Relaxed structures from a DFT study of an adlayer of Cp on Al/Ni-terminated NiAl(110)

They can include metastable forms and reference structures, such as a clean host or a free molecule. Learned potentials proposed many of the starting structures, and made any amorphous part.

A slab (Al56C50H50Ni56), relaxed in rev-vdW-DF2 with the first 56 atoms held:
212
Lattice="14.112 0 0 -4.704 11.6418 0 0 0 25" pbc="T T F"
Ni 0 0 6
Ni 7.056 0 6
Al 4.704 0.832 6
Al 11.76 0.832 6
Ni 2.352 1.663 6
Ni 9.408 1.663 6
Al 0 2.495 6
Al 7.056 2.495 6
Ni 4.704 3.326 6
Ni 11.76 3.326 6
Al 2.352 4.158 6
Al 9.408 4.158 6
Ni 0 4.989 6
Ni 7.056 4.989 6
Al -2.352 5.821 6
Al 4.704 5.821 6
Ni 2.352 6.652 6
Ni 9.408 6.652 6
Al 0 7.484 6
Al 7.056 7.484 6
Ni -2.352 8.316 6
Ni 4.704 8.316 6
Al 2.352 9.147 6
Al 9.408 9.147 6
Ni 0 9.979 6
Ni 7.056 9.979 6
Al -2.352 10.81 6
Al 4.704 10.81 6
Ni 3.528 0 8.037
Ni 10.584 0 8.037
Al 1.176 0.832 8.037
Al 8.232 0.832 8.037
Ni 5.88 1.663 8.037
Ni 12.936 1.663 8.037
Al 3.528 2.495 8.037
Al 10.584 2.495 8.037
Ni 1.176 3.326 8.037
Ni 8.232 3.326 8.037
Al -1.176 4.158 8.037
Al 5.88 4.158 8.037
Ni 3.528 4.989 8.037
Ni 10.584 4.989 8.037
Al 1.176 5.821 8.037
Al 8.232 5.821 8.037
Ni -1.176 6.652 8.037
Ni 5.88 6.652 8.037
Al 3.528 7.484 8.037
Al 10.584 7.484 8.037
Ni 1.176 8.316 8.037
Ni 8.232 8.316 8.037
Al -1.176 9.147 8.037
Al 5.88 9.147 8.037
Ni -3.528 9.979 8.037
Ni 3.528 9.979 8.037
Al 1.176 10.81 8.037
Al 8.232 10.81 8.037
Al 4.713 0.827 10.03
Al 11.775 0.811 10.02
Ni 9.458 1.703 10.016
Al 0.013 2.486 10.026
Al 2.346 4.137 10.048
Al 9.403 4.157 10.014
Al -2.344 5.823 9.997
Al 4.719 5.796 10.004
Ni 2.354 6.658 10.007
Ni -2.292 8.364 10.037
Al -2.362 10.805 9.999
Al 4.714 10.779 10.015
Ni 2.393 1.688 10.077
Al 7.056 2.478 10.084
Ni 11.784 3.337 10.08
Ni -0.044 4.937 10.08
Ni 9.362 6.636 10.052
Al 0.033 7.489 10.052
Al 7.06 7.461 10.056
Ni 4.732 8.327 10.092
Al 2.37 9.128 10.114
Al 9.42 9.131 10.108
Ni 2.288 11.564 10.082
Ni 9.357 11.566 10.08
Ni 4.752 3.316 10.211
Ni 7.051 4.932 10.219
Ni 7.092 9.946 10.22
Ni 0.034 9.964 10.156
Ni 10.6 0.013 11.88
Al 8.263 0.79 11.889
Ni 12.923 1.668 11.911
Ni 3.567 5.007 11.9
Ni 10.627 4.994 11.861
Ni -1.178 6.61 11.905
Ni 5.801 6.623 11.918
Ni -1.225 11.641 11.872
Al 1.129 0.824 11.96
Ni 5.838 1.585 12.007
Ni 8.351 3.325 12.008
Ni 1.074 3.356 12.043
Al 1.184 5.782 12.005
Al 10.634 7.439 11.958
Ni 8.197 8.272 12.042
Al 3.476 7.421 12.105
Ni 1.176 8.292 12.122
Ni -3.404 10.013 12.058
Ni 3.642 9.966 12.055
Al 10.645 2.493 12.183
Al 8.276 5.841 12.241
Al -1.147 9.155 12.219
Al 3.459 2.535 12.268
Al 5.882 9.134 12.322
Al 1.214 10.784 12.316
Al 5.924 4.199 12.543
Al 8.265 10.829 12.489
Al -1.199 4.152 12.606
H 5.806 1.68 13.674
H 8.163 2.706 13.654
H 8.149 8.257 13.741
C 9.26 2.973 13.887
C 8.54 7.167 13.949
H -3.822 9.476 13.856
H 3.516 9.614 13.946
C 5.944 0.547 13.956
C 1.308 2.893 14.005
H 10.224 0.915 14.091
H 0.431 2.233 14.141
H -1.644 6.603 14.082
H 0.301 7.38 14.075
C 1.304 7.831 14.13
C -2.854 9.992 14.09
H 8.178 0.569 14.226
H 2.641 1.121 14.171
H 4.975 7.356 14.211
H 10.782 7.585 14.164
C 4.617 9.599 14.21
C 2.593 2.201 14.316
H 4.887 3.282 14.331
H 6.841 10.81 14.339
H 11.364 4.283 14.411
H 2.403 5.861 14.367
C 9.993 1.879 14.542
H -1.494 8.198 14.495
C 5.654 4.021 14.636
C 9.859 7.223 14.604
C 7.918 10.964 14.572
C 7.208 0.42 14.684
H 12.566 1.583 14.681
C -1.696 4.472 14.69
C 2.244 6.872 14.729
C 5.122 8.311 14.709
H 0.827 0.193 14.836
H 3.879 0.299 14.838
H 8.617 4.903 14.776
C -1.833 9.186 14.771
C 9.195 4.005 14.903
H 0.555 4.802 14.919
H 4.206 5.721 14.919
C -1.406 5.892 14.873
H 6.617 6.467 14.909
H 0.692 9.835 14.941
C 4.938 0.348 15.007
C 1.26 3.984 14.951
C 7.659 6.709 15.037
C 1.322 8.964 15.048
C -3.104 11.091 14.989
C 12.808 0.653 15.19
C 4.894 10.515 15.317
C 4.955 5.089 15.371
H 4.661 11.559 15.371
H 7.131 2.527 15.511
C 3.09 2.772 15.512
H 8.236 8.949 15.588
C 8.31 10.027 15.633
C 6.508 3.396 15.659
C 10.248 2.239 15.853
C 2.294 3.868 15.867
C 9.755 6.88 15.925
C 2.689 7.373 15.929
C 6.972 0.203 16.015
C -1.329 3.886 15.982
C 5.61 8.475 15.992
C -1.575 9.755 16.004
H 3.96 2.422 16.068
C 9.745 3.549 16.077
C -0.88 6.127 16.122
C 2.136 8.678 16.116
C -2.368 10.928 16.142
C 5.556 0.174 16.215
C 8.383 6.579 16.195
H 12.649 2.851 16.257
C 5.443 9.83 16.369
C 13.248 0.495 16.48
H -0.516 7.077 16.509
H 10.755 1.611 16.582
H 10.581 6.841 16.633
H 3.348 6.871 16.632
H 6.013 7.692 16.624
H 2.471 4.534 16.707
C 5.349 5.077 16.681
H -0.884 9.361 16.747
H 7.724 0.084 16.792
C -0.876 4.876 16.825
C 8.657 10.729 16.755
C 6.316 4.024 16.858
H 9.797 4.096 17.016
H 2.332 9.322 16.971
H -2.405 11.577 17.016
H 7.986 6.231 17.148
H 13.513 1.288 17.18
H 0.353 11.629 17.166
H 5.736 10.266 17.323
H 4.996 5.74 17.473
H 8.977 10.294 17.702
H 6.812 3.767 17.795
H -0.534 4.731 17.85
